Relaxed structures: Fm-3m Pt(110) on I4/mmm ZrH2(112)

3 cells of Pt(110) on 2 of ZrH2(112), with [1-1-2] along [1-10]; the film is strained by +2.9% and −2.3% in the plane and +0.0% along its normal. The learned potential PET-MAD placed the film on the substrate, for up to three pairs of terminations. DFT then relaxed up to 6 Å on each side of the interface, with the rest of the substrate held and the rest of the film rigid, and the same atoms of each slab alone.

The interface (H28Pt27Zr14), relaxed in r2SCAN+rVV10:
69
Lattice="0 4.9611 0 -6.6601 0 0 0 0 36" pbc="T T F"
H -4.142 1.185 6.527
H -0.812 1.185 6.527
H -4.14 3.775 6.525
H -0.81 3.775 6.525
Zr -5.793 4.96 6.929
Zr -2.462 4.96 6.929
Zr -4.209 2.48 8.224
Zr -0.879 2.48 8.224
H -5.87 1.294 8.363
H -2.54 1.294 8.363
H -5.87 3.667 8.361
H -2.54 3.667 8.361
Zr -5.984 0 9.983
Zr -2.654 0 9.983
H -4.323 1.263 9.96
H -0.993 1.263 9.96
H -4.324 3.698 9.96
H -0.994 3.698 9.96
H -6.112 1.24 11.611
H -2.782 1.24 11.611
Zr -4.447 2.481 11.611
Zr -1.117 2.481 11.611
H -6.112 3.721 11.611
H -2.782 3.721 11.611
Zr -6.216 0 13.222
H -4.529 1.245 13.29
H -1.205 1.245 13.299
H -4.53 3.717 13.3
H -1.205 3.715 13.288
Zr -2.879 4.96 13.298
H -6.223 1.284 14.879
H -6.242 3.675 14.878
H -2.905 1.203 15.034
Zr -4.541 2.473 15.041
Zr -1.28 2.489 15.041
H -2.905 3.758 15.034
Zr -6.243 0 16.496
H -4.587 1.163 16.526
H -1.211 1.173 16.516
H -4.608 3.793 16.508
H -1.237 3.798 16.528
Zr -2.912 0.001 16.959
Pt -2.906 2.482 18.246
Pt -0.743 0.923 18.628
Pt -5.067 4.042 18.627
Pt -5.104 1.625 19.835
Pt -0.702 3.337 19.835
Pt -2.904 4.96 19.825
Pt -2.899 2.476 21.212
Pt -0.676 0.824 21.309
Pt -5.122 4.127 21.309
Pt -5.101 1.657 22.643
Pt -0.693 3.287 22.643
Pt -2.897 4.952 22.644
Pt -0.678 0.818 24.044
Pt -2.898 2.472 24.044
Pt -5.118 4.125 24.044
Pt -5.117 1.646 25.404
Pt -0.677 3.3 25.404
Pt -2.897 4.953 25.404
Pt -0.675 0.82 26.784
Pt -2.895 2.474 26.784
Pt -5.115 4.128 26.784
Pt -5.11 1.647 28.278
Pt -0.67 3.3 28.278
Pt -2.89 4.954 28.278
Pt -0.667 0.819 29.455
Pt -2.887 2.472 29.455
Pt -5.107 4.126 29.455

The strained slab of Fm-3m Pt(110) alone (Pt27), relaxed in r2SCAN+rVV10:
27
Lattice="0 4.9611 0 -6.6601 0 0 0 0 24" pbc="T T F"
Pt -0.626 0.695 6.617
Pt -2.846 2.348 6.617
Pt -5.065 4.002 6.617
Pt -5.076 1.547 7.778
Pt -0.636 3.201 7.778
Pt -2.856 4.855 7.779
Pt -0.663 0.784 9.285
Pt -2.883 2.437 9.285
Pt -5.103 4.091 9.285
Pt -5.111 1.633 10.609
Pt -0.671 3.286 10.61
Pt -2.891 4.94 10.61
Pt -0.669 0.81 12.007
Pt -2.889 2.464 12.007
Pt -5.109 4.118 12.007
Pt -5.109 1.638 13.367
Pt -0.668 3.292 13.367
Pt -2.889 4.946 13.367
Pt -0.666 0.813 14.747
Pt -2.886 2.466 14.747
Pt -5.106 4.12 14.747
Pt -5.101 1.639 16.241
Pt -0.661 3.293 16.241
Pt -2.881 4.946 16.241
Pt -0.658 0.811 17.418
Pt -2.878 2.465 17.418
Pt -5.098 4.118 17.418
